Relaxed structures: R-3c InF3(0001) on P63/mmc MoTe2(0001)

4 cells of InF3(0001) on 9 of MoTe2(0001), with [11-20] along [11-20]; the film is strained by +4.6% and +4.6% in the plane and −3.9% along its normal. The learned potential PET-MAD placed the film on the substrate, for up to three pairs of terminations. DFT then relaxed up to 6 Å on each side of the interface, with the rest of the substrate held and the rest of the film rigid, and the same atoms of each slab alone.

The interface (96 F, 32 In, 36 Mo and 72 Te atoms), relaxed in r2SCAN+rVV10:
236
Lattice="10.6375 0 0 -5.3187 9.2123 0 0 0 57.6" pbc="T T F"
Te 1.768 1.024 6.607
Te 5.314 1.024 6.607
Te 8.86 1.024 6.607
Te -0.005 4.094 6.607
Te 3.541 4.094 6.607
Te 7.087 4.094 6.607
Te -1.778 7.165 6.607
Te 1.768 7.165 6.607
Te 5.314 7.165 6.607
Mo -0.007 2.048 8.397
Mo 3.539 2.048 8.397
Mo 7.085 2.048 8.397
Mo -1.78 5.119 8.397
Mo 1.766 5.119 8.397
Mo 5.312 5.119 8.397
Mo -3.553 8.19 8.397
Mo -0.007 8.19 8.397
Mo 3.539 8.19 8.397
Te 1.767 1.024 10.191
Te 5.313 1.024 10.191
Te 8.859 1.024 10.191
Te -0.006 4.094 10.191
Te 3.54 4.094 10.191
Te 7.086 4.094 10.191
Te -1.779 7.165 10.191
Te 1.767 7.165 10.191
Te 5.313 7.165 10.191
Te 0 2.047 13.668
Te 3.546 2.047 13.668
Te 7.092 2.047 13.668
Te -1.773 5.118 13.668
Te 1.773 5.118 13.668
Te 5.319 5.118 13.668
Te -3.546 8.189 13.668
Te 0 8.189 13.668
Te 3.546 8.189 13.668
Mo 1.773 1.024 15.464
Mo 5.319 1.024 15.464
Mo 8.865 1.024 15.464
Mo 0 4.094 15.464
Mo 3.546 4.094 15.464
Mo 7.092 4.094 15.464
Mo -1.773 7.165 15.464
Mo 1.773 7.165 15.464
Mo 5.319 7.165 15.464
Te 0 2.047 17.259
Te 3.546 2.047 17.259
Te 7.092 2.047 17.259
Te -1.773 5.118 17.259
Te 1.773 5.118 17.259
Te 5.319 5.118 17.259
Te -3.546 8.189 17.259
Te 0 8.189 17.259
Te 3.546 8.189 17.259
Te 1.773 1.024 20.788
Te 5.319 1.024 20.788
Te 8.865 1.024 20.788
Te 0 4.094 20.788
Te 3.546 4.094 20.788
Te 7.092 4.094 20.788
Te -1.773 7.165 20.788
Te 1.773 7.165 20.788
Te 5.319 7.165 20.788
Mo 0 2.047 22.583
Mo 3.546 2.047 22.583
Mo 7.092 2.047 22.583
Mo -1.773 5.118 22.583
Mo 1.773 5.118 22.583
Mo 5.319 5.118 22.583
Mo -3.546 8.189 22.583
Mo 0 8.189 22.583
Mo 3.546 8.189 22.583
Te 1.773 1.024 24.379
Te 5.319 1.024 24.379
Te 8.865 1.024 24.379
Te 0 4.094 24.379
Te 3.546 4.094 24.379
Te 7.092 4.094 24.379
Te -1.773 7.165 24.379
Te 1.773 7.165 24.379
Te 5.319 7.165 24.379
Te -0.023 2.039 27.843
Te 3.529 2.018 27.817
Te 5.314 5.11 27.823
Te -0.026 8.161 27.833
Te 7.08 2.011 27.86
Te -1.796 5.095 27.892
Te 1.74 5.101 27.902
Te -3.564 8.187 27.884
Te 3.534 8.178 27.856
Mo 5.279 0.977 29.626
Mo 1.748 1.059 29.646
Mo 3.586 4.043 29.612
Mo 7.034 4.061 29.645
Mo 8.88 1 29.657
Mo -0.043 4.02 29.687
Mo 5.286 7.136 29.655
Mo -1.773 7.172 29.668
Mo 1.747 7.21 29.657
Te 1.807 5.102 31.328
Te 3.553 2.025 31.44
Te 7.057 1.984 31.421
Te -1.842 5.095 31.405
Te 5.286 5.086 31.442
Te -3.571 8.22 31.432
Te -0.02 2.002 31.505
Te -0.025 8.204 31.481
Te 3.536 8.188 31.476
F 2.015 2.994 34.037
F 6.605 6.557 33.971
F 1.384 6.926 34.045
F 9.193 0.88 34.094
In 2.586 5.088 34.085
F 4.029 0.876 34.235
F 7.214 3.055 34.23
In -2.64 5 34.267
F 3.97 6.616 34.491
F -1.32 6.584 34.551
F -1.053 3.8 34.746
F 4.215 4.006 34.749
F 1.188 4.91 35.543
In 8.613 2.049 35.591
In 3.306 2.175 35.56
In 5.557 6.687 35.826
In 0.308 6.784 35.842
F 6.749 4.958 35.919
F 7.686 0.481 36.605
F 2.435 0.68 36.715
F -3.261 7.252 36.68
F 4.761 8.326 36.737
F -0.329 2.249 36.805
F 4.996 2.326 36.768
F 2.116 7.001 36.845
F -0.511 8.368 36.801
F 2.325 3.345 36.994
F 7.701 3.135 37.095
F -0.588 5.415 37.137
F 4.675 5.385 37.15
In 0.488 3.775 37.962
In 5.837 3.781 37.958
In -2.213 8.426 38.026
In 3.11 8.394 38.038
F 4.081 0.607 39.178
F 9.399 0.607 39.178
F 1.216 2.245 39.182
F 6.535 2.245 39.182
F -1.251 3.9 39.184
F 4.068 3.9 39.184
F 1.421 5.214 39.178
F 6.74 5.214 39.178
F -1.443 6.851 39.182
F 3.876 6.851 39.182
F -3.91 8.506 39.184
F 1.409 8.506 39.184
In 0.462 0.714 40.374
In 5.781 0.714 40.374
In -2.197 5.32 40.374
In 3.121 5.32 40.374
F 2.166 0.823 41.565
F 7.485 0.823 41.565
F -0.485 2.133 41.568
F 4.834 2.133 41.568
F 2.363 3.792 41.567
F 7.682 3.792 41.567
F -0.493 5.429 41.565
F 4.825 5.429 41.565
F -3.144 6.739 41.568
F 2.175 6.739 41.568
F -0.297 8.399 41.567
F 5.022 8.399 41.567
In 3.12 2.25 42.749
In 8.438 2.25 42.749
In 0.46 6.856 42.749
In 5.779 6.856 42.749
F 3.876 0.709 43.932
F 9.195 0.709 43.932
F 1.409 2.365 43.934
F 6.727 2.365 43.934
F -1.238 3.678 43.927
F 4.081 3.678 43.927
F 1.216 5.315 43.932
F 6.535 5.315 43.932
F -1.251 6.971 43.934
F 4.068 6.971 43.934
F -3.897 8.284 43.927
F 1.421 8.284 43.927
In 0.462 3.785 45.124
In 5.781 3.785 45.124
In -2.197 8.391 45.124
In 3.122 8.391 45.124
F 2.175 0.598 46.318
F 7.494 0.598 46.318
F -0.297 2.257 46.317
F 5.022 2.257 46.317
F 2.166 3.893 46.315
F 7.485 3.893 46.315
F -0.484 5.204 46.318
F 4.834 5.204 46.318
F -2.956 6.863 46.317
F 2.363 6.863 46.317
F -0.493 8.499 46.315
F 4.825 8.499 46.315
In 0.434 0.687 47.462
In 5.753 0.687 47.462
In -2.183 5.341 47.514
In 3.136 5.341 47.514
F 1.37 4.956 48.603
F 6.689 4.956 48.603
F -4.244 8.267 48.609
F 1.075 8.267 48.609
F 4.044 0.769 48.698
F 9.363 0.769 48.698
F -1.186 3.955 48.745
F 4.133 3.955 48.745
F -1.275 6.851 48.668
F 4.043 6.851 48.668
F 1.466 1.936 48.798
F 6.785 1.936 48.798
In 0.28 4.225 50.25
In 5.599 4.225 50.25
In 2.827 1.33 50.314
In 8.146 1.33 50.314
In -0.016 7.57 50.255
In 5.302 7.57 50.255
F 1.383 6.187 50.806
F 6.702 6.187 50.806
F -0.875 2.516 50.928
F 4.443 2.516 50.928
F 1.281 0.091 50.955
F 6.6 0.091 50.955
F 1.823 3.123 51.043
F 7.141 3.123 51.043
F -0.982 5.686 50.992
F 4.336 5.686 50.992
F -1.409 8.828 51.065
F 3.91 8.828 51.065

The strained slab of R-3c InF3(0001) alone (96 F and 32 In atoms), relaxed in r2SCAN+rVV10:
128
Lattice="10.6375 0 0 -5.3187 9.2123 0 0 0 30.24" pbc="T T F"
F 4.968 0.257 6.832
F 10.289 0.258 6.829
F 1.751 6.013 6.806
F 7.064 6.011 6.812
F -0.807 3.38 6.893
F 4.51 3.382 6.887
F -3.056 9.026 6.932
F 2.281 9.009 6.937
F -0.885 6.534 6.968
F 4.428 6.538 6.97
F 2.147 2.915 7.117
F 7.47 2.913 7.109
In 3.551 1.513 7.625
In 8.868 1.51 7.625
In -2.067 4.852 7.629
In 3.251 4.851 7.625
In 0.72 7.752 7.554
In 6.035 7.753 7.557
F -0.616 5.119 9.144
F 4.706 5.115 9.136
F -3.256 7.162 9.089
F 2.065 7.163 9.087
F -0.507 2.233 9.208
F 4.811 2.236 9.208
F -0.519 8.288 9.175
F 4.796 8.287 9.178
F 2.483 0.818 9.287
F 7.801 0.814 9.287
F 2.142 4.188 9.274
F 7.458 4.186 9.274
In 0.407 3.752 10.352
In 5.725 3.752 10.352
In -2.219 8.384 10.414
In 3.099 8.382 10.415
F 4.037 0.594 11.56
F 9.355 0.594 11.56
F 1.173 2.231 11.564
F 6.491 2.231 11.564
F -1.294 3.887 11.566
F 4.024 3.887 11.566
F 1.377 5.2 11.56
F 6.696 5.2 11.56
F -1.487 6.837 11.564
F 3.832 6.837 11.564
F -3.954 8.493 11.566
F 1.365 8.493 11.566
In 0.418 0.7 12.757
In 5.737 0.7 12.757
In -2.241 5.307 12.757
In 3.078 5.307 12.757
F 2.122 0.809 13.947
F 7.441 0.809 13.947
F 2.319 3.779 13.95
F 7.638 3.779 13.95
F -0.537 5.415 13.947
F 4.782 5.415 13.947
F -0.34 8.385 13.95
F 4.978 8.385 13.95
F -0.528 2.119 13.951
F 4.79 2.119 13.951
F -3.188 6.726 13.951
F 2.131 6.726 13.951
In 3.076 2.236 15.131
In 8.395 2.236 15.131
In 0.417 6.842 15.131
In 5.735 6.842 15.131
F 3.832 0.696 16.314
F 9.151 0.696 16.314
F 1.365 2.351 16.316
F 6.684 2.351 16.316
F -1.282 3.665 16.309
F 4.037 3.665 16.309
F 1.173 5.302 16.314
F 6.491 5.302 16.314
F -1.294 6.957 16.316
F 4.024 6.957 16.316
F -3.941 8.271 16.309
F 1.377 8.271 16.309
In 0.418 3.771 17.506
In 5.737 3.771 17.506
In -2.241 8.377 17.506
In 3.078 8.377 17.506
F 2.131 0.584 18.7
F 7.45 0.584 18.7
F -0.34 2.243 18.699
F 4.978 2.243 18.699
F 2.122 3.88 18.697
F 7.441 3.88 18.697
F -0.528 5.19 18.7
F 4.79 5.19 18.7
F -3 6.849 18.699
F 2.319 6.849 18.699
F -0.537 8.486 18.697
F 4.781 8.486 18.697
In 0.39 0.673 19.844
In 5.709 0.673 19.844
In -2.227 5.328 19.897
In 3.092 5.328 19.897
F 1.326 4.943 20.985
F 6.645 4.943 20.985
F -1.319 6.838 21.05
F 4 6.838 21.05
F -4.288 8.253 20.991
F 1.031 8.253 20.991
F 4 0.755 21.08
F 9.319 0.755 21.08
F -1.23 3.942 21.127
F 4.089 3.942 21.127
F 1.422 1.923 21.18
F 6.741 1.923 21.18
In 0.237 4.212 22.632
In 5.555 4.212 22.632
In -0.06 7.556 22.637
In 5.258 7.556 22.637
In 2.783 1.317 22.696
In 8.102 1.317 22.696
F 1.339 6.173 23.189
F 6.658 6.173 23.189
F 1.238 0.078 23.338
F 6.556 0.078 23.338
F -0.919 2.502 23.311
F 4.399 2.502 23.311
F 1.779 3.109 23.425
F 7.097 3.109 23.425
F -1.026 5.673 23.374
F 4.293 5.673 23.374
F -1.453 8.814 23.448
F 3.866 8.814 23.448
